Relaxed structures from a DFT study of interstitial H next to interstitial N in GaN (P63mc)

They can include metastable forms, forms that only their symmetry keeps from distorting, and reference structures, such as a clean host or a free molecule. Many lattices were held, and may come from another functional. Learned potentials proposed many of the starting structures, and made any amorphous part.

A supercell with the defect (36 Ga, 1 H and 37 N atoms), relaxed in r2SCAN:
74
Lattice="-7.9599 2.7574 5.1846 7.9599 -2.7574 5.1846 4.7759 8.2721 5.1846" pbc="T T T"
N -0.07 1.948 1.948
Ga -1.597 0.928 2.581
Ga 1.472 1.167 2.768
N -1.557 0.912 4.535
N 4.778 0.926 4.548
N 6.39 -1.841 4.562
N -3.186 3.669 4.564
N -0.019 3.711 4.556
N 3.194 3.691 4.561
N 1.59 1.047 4.683
Ga 4.799 -0.911 5.18
Ga -3.148 1.816 5.155
Ga 6.366 1.847 5.194
Ga -0.03 1.888 5.242
Ga 3.219 1.871 5.232
Ga -1.608 4.613 5.2
Ga 1.591 4.591 5.201
Ga 4.777 4.615 5.189
Ga 3.183 7.351 5.185
H -5.154 2.543 6.627
N 6.972 7.241 6.731
N 4.788 -0.897 7.116
N -3.051 1.825 7.123
N 6.334 1.885 7.141
N 8.008 4.489 7.12
N 4.766 4.64 7.144
N -0.034 7.328 7.109
N 3.087 7.367 7.127
N 0.025 1.862 7.17
N 3.217 1.858 7.167
N -4.81 4.552 7.155
N -1.602 4.598 7.15
N 1.589 4.591 7.15
Ga 1.617 0.915 7.712
Ga 0.018 9.181 7.67
Ga -1.511 0.91 7.806
Ga 4.783 0.923 7.794
Ga 7.918 0.995 7.787
Ga 9.595 3.613 7.791
Ga -3.176 3.659 7.789
Ga -0.003 3.689 7.8
Ga 3.184 3.683 7.796
Ga 6.352 3.71 7.781
Ga 8.223 6.258 7.789
Ga -4.768 6.41 7.796
Ga -1.606 6.431 7.789
Ga 1.54 6.431 7.778
N 6.034 7.593 7.764
Ga 4.593 6.424 7.876
N 0.086 9.142 9.603
N 1.587 0.913 9.683
N -0.004 3.684 9.744
N 3.175 3.655 9.745
N 6.351 3.687 9.728
N 9.559 3.661 9.732
N -1.599 6.442 9.739
N 1.584 6.416 9.728
N 8.012 6.406 9.701
N -3.197 9.186 9.686
N 4.687 6.392 9.816
Ga 6.354 7.371 10.149
Ga -1.551 10.05 10.087
Ga 0.007 7.343 10.349
Ga 0.016 1.839 10.374
Ga 3.164 1.82 10.365
Ga 1.593 4.588 10.378
Ga 4.756 4.573 10.399
Ga 7.958 4.573 10.359
Ga 3.148 7.359 10.402
N 6.379 7.349 12.237
N 1.609 4.558 12.33
N 4.764 4.567 12.339
N 3.181 7.354 12.343
Ga 4.792 6.428 12.89

A supercell with the defect (36 Ga, 1 H and 37 N atoms), relaxed in HSE06:
74
Lattice="-7.9599 2.7574 5.1846 7.9599 -2.7574 5.1846 4.7759 8.2721 5.1846" pbc="T T T"
N -0.068 1.946 1.951
Ga -1.598 0.928 2.581
Ga 1.471 1.158 2.767
N -1.558 0.913 4.537
N 4.778 0.926 4.549
N 6.389 -1.841 4.562
N -3.187 3.67 4.563
N -0.018 3.71 4.557
N 3.193 3.69 4.561
N 1.589 1.042 4.681
Ga 4.798 -0.912 5.179
Ga -3.149 1.817 5.154
Ga 6.366 1.847 5.193
Ga -0.029 1.886 5.241
Ga 3.216 1.869 5.23
Ga -1.607 4.612 5.199
Ga 1.591 4.591 5.2
Ga 4.777 4.614 5.189
Ga 3.184 7.351 5.185
H -5.151 2.543 6.63
N 6.971 7.245 6.73
N 4.787 -0.897 7.115
N -3.054 1.825 7.124
N 6.336 1.883 7.141
N 8.008 4.493 7.122
N 4.766 4.64 7.146
N -0.032 7.329 7.109
N 3.089 7.366 7.129
N 0.024 1.861 7.17
N 3.215 1.858 7.166
N -4.812 4.552 7.157
N -1.602 4.598 7.15
N 1.589 4.591 7.15
Ga 1.616 0.917 7.715
N 6.033 7.592 7.747
Ga 0.019 9.181 7.673
Ga -1.514 0.911 7.804
Ga 4.782 0.924 7.791
Ga 7.919 0.992 7.786
Ga 9.593 3.615 7.79
Ga -3.176 3.659 7.788
Ga -0.003 3.688 7.799
Ga 3.183 3.682 7.795
Ga 6.353 3.707 7.78
Ga 8.218 6.261 7.786
Ga -4.768 6.411 7.795
Ga -1.605 6.431 7.787
Ga 1.542 6.431 7.777
Ga 4.599 6.426 7.876
N 0.087 9.142 9.605
N 1.587 0.914 9.685
N -0.004 3.684 9.744
N 3.175 3.656 9.745
N 6.351 3.686 9.728
N 9.56 3.663 9.732
N -1.599 6.443 9.739
N 1.586 6.416 9.728
N 8.009 6.408 9.699
N -3.193 9.186 9.69
N 4.691 6.394 9.817
Ga -1.548 10.051 10.088
Ga 6.354 7.37 10.161
Ga 0.008 7.342 10.348
Ga 0.014 1.84 10.375
Ga 3.163 1.821 10.365
Ga 1.592 4.588 10.377
Ga 4.757 4.574 10.397
Ga 7.957 4.574 10.358
Ga 3.15 7.358 10.4
N 6.379 7.349 12.248
N 1.608 4.56 12.33
N 4.765 4.567 12.338
N 3.182 7.353 12.343
Ga 4.79 6.427 12.892

A supercell with the defect (36 Ga, 1 H and 37 N atoms), relaxed in PBEsol:
74
Lattice="-7.9599 2.7574 5.1846 7.9599 -2.7574 5.1846 4.7759 8.2721 5.1846" pbc="T T T"
N -0.074 1.951 1.948
Ga -1.599 0.929 2.582
Ga 1.465 1.171 2.77
N -1.557 0.912 4.535
N 4.777 0.925 4.548
N 6.39 -1.841 4.562
N -3.186 3.669 4.562
N -0.02 3.712 4.555
N 3.194 3.69 4.56
N 1.589 1.048 4.683
Ga 4.798 -0.913 5.179
Ga -3.148 1.816 5.154
Ga 6.365 1.846 5.193
Ga -0.031 1.888 5.243
Ga 3.218 1.87 5.233
Ga -1.608 4.613 5.2
Ga 1.591 4.589 5.201
Ga 4.776 4.614 5.189
Ga 3.183 7.351 5.185
H -5.134 2.565 6.641
N 6.978 7.25 6.743
N 4.786 -0.897 7.115
N -3.047 1.825 7.121
N 6.333 1.887 7.14
N 8.009 4.485 7.118
N -1.603 4.597 7.15
N 1.589 4.59 7.15
N 4.766 4.641 7.144
N -0.035 7.328 7.109
N 3.085 7.368 7.126
N 0.026 1.861 7.171
N 3.216 1.858 7.167
N -4.813 4.547 7.154
Ga 1.617 0.913 7.714
Ga 0.017 9.181 7.672
Ga -1.51 0.91 7.806
Ga 4.782 0.924 7.792
Ga 7.917 0.997 7.787
Ga 9.596 3.612 7.791
Ga -3.176 3.658 7.789
Ga -0.003 3.688 7.8
Ga 3.184 3.683 7.796
Ga 6.351 3.71 7.781
Ga 8.23 6.253 7.785
Ga -4.769 6.408 7.796
Ga -1.607 6.431 7.788
Ga 1.54 6.431 7.777
N 6.033 7.597 7.76
Ga 4.593 6.427 7.874
N 0.087 9.141 9.606
N 1.586 0.911 9.684
N -0.004 3.684 9.744
N 3.175 3.654 9.745
N 6.35 3.687 9.727
N 9.56 3.66 9.732
N -1.6 6.441 9.738
N 1.585 6.415 9.726
N 8.013 6.404 9.696
N -3.194 9.187 9.689
N 4.686 6.392 9.814
Ga 6.355 7.37 10.145
Ga -1.548 10.048 10.097
Ga 0.007 7.34 10.347
Ga 0.015 1.839 10.374
Ga 3.163 1.818 10.364
Ga 1.592 4.586 10.378
Ga 4.755 4.573 10.399
Ga 7.957 4.572 10.359
Ga 3.148 7.358 10.402
N 6.379 7.348 12.235
N 1.608 4.556 12.329
N 4.763 4.566 12.338
N 3.182 7.353 12.344
Ga 4.794 6.428 12.892

A supercell with the defect (36 Ga, 1 H and 37 N atoms), relaxed in RPBE:
74
Lattice="-7.9599 2.7574 5.1846 7.9599 -2.7574 5.1846 4.7759 8.2721 5.1846" pbc="T T T"
N -0.074 1.951 1.945
Ga -1.597 0.927 2.581
Ga 1.468 1.177 2.772
N -1.556 0.911 4.534
N 4.777 0.925 4.547
N 6.39 -1.841 4.564
N -3.186 3.668 4.565
N -0.02 3.712 4.555
N 3.194 3.69 4.561
N 1.591 1.05 4.689
Ga 4.799 -0.911 5.181
Ga -3.15 1.815 5.154
Ga 6.365 1.846 5.193
Ga -0.033 1.889 5.244
Ga 3.222 1.871 5.235
Ga -1.609 4.613 5.201
Ga 1.591 4.588 5.201
Ga 4.776 4.615 5.188
Ga 3.182 7.35 5.183
H -5.146 2.558 6.637
N 6.977 7.249 6.738
N 4.788 -0.896 7.116
N -3.045 1.825 7.121
N 6.332 1.888 7.14
N 8.007 4.484 7.118
N 4.767 4.642 7.142
N -0.036 7.327 7.109
N 3.085 7.368 7.124
N 0.027 1.863 7.172
N 3.219 1.858 7.169
N -4.811 4.549 7.153
N -1.602 4.598 7.15
N 1.59 4.59 7.15
Ga 1.619 0.912 7.709
Ga -1.507 0.909 7.808
Ga 4.784 0.923 7.796
Ga 7.916 0.999 7.786
Ga 9.597 3.61 7.791
Ga -3.177 3.657 7.788
Ga -0.003 3.69 7.801
Ga 3.185 3.683 7.797
Ga 6.35 3.712 7.781
Ga 8.232 6.252 7.791
Ga -4.767 6.408 7.797
Ga -1.607 6.43 7.79
Ga 1.539 6.43 7.778
N 6.036 7.595 7.771
Ga 4.59 6.424 7.873
N 0.086 9.141 9.602
N 1.585 0.912 9.682
N -0.005 3.684 9.744
N 3.175 3.653 9.745
N 6.349 3.687 9.726
N 9.559 3.66 9.732
N -1.6 6.442 9.739
N 1.584 6.415 9.727
N 8.014 6.404 9.702
N -3.199 9.186 9.686
N 4.685 6.39 9.818
Ga 6.355 7.37 10.141
Ga -1.553 10.049 10.089
Ga 0.006 7.343 10.348
Ga 0.017 1.839 10.372
Ga 3.162 1.817 10.364
Ga 1.593 4.587 10.377
Ga 4.755 4.571 10.4
Ga 7.957 4.571 10.359
Ga 3.146 7.359 10.402
N 6.379 7.348 12.228
N 1.61 4.555 12.328
N 4.764 4.566 12.339
N 3.181 7.354 12.344
Ga 4.795 6.428 12.887
Ga 7.976 6.425 12.851
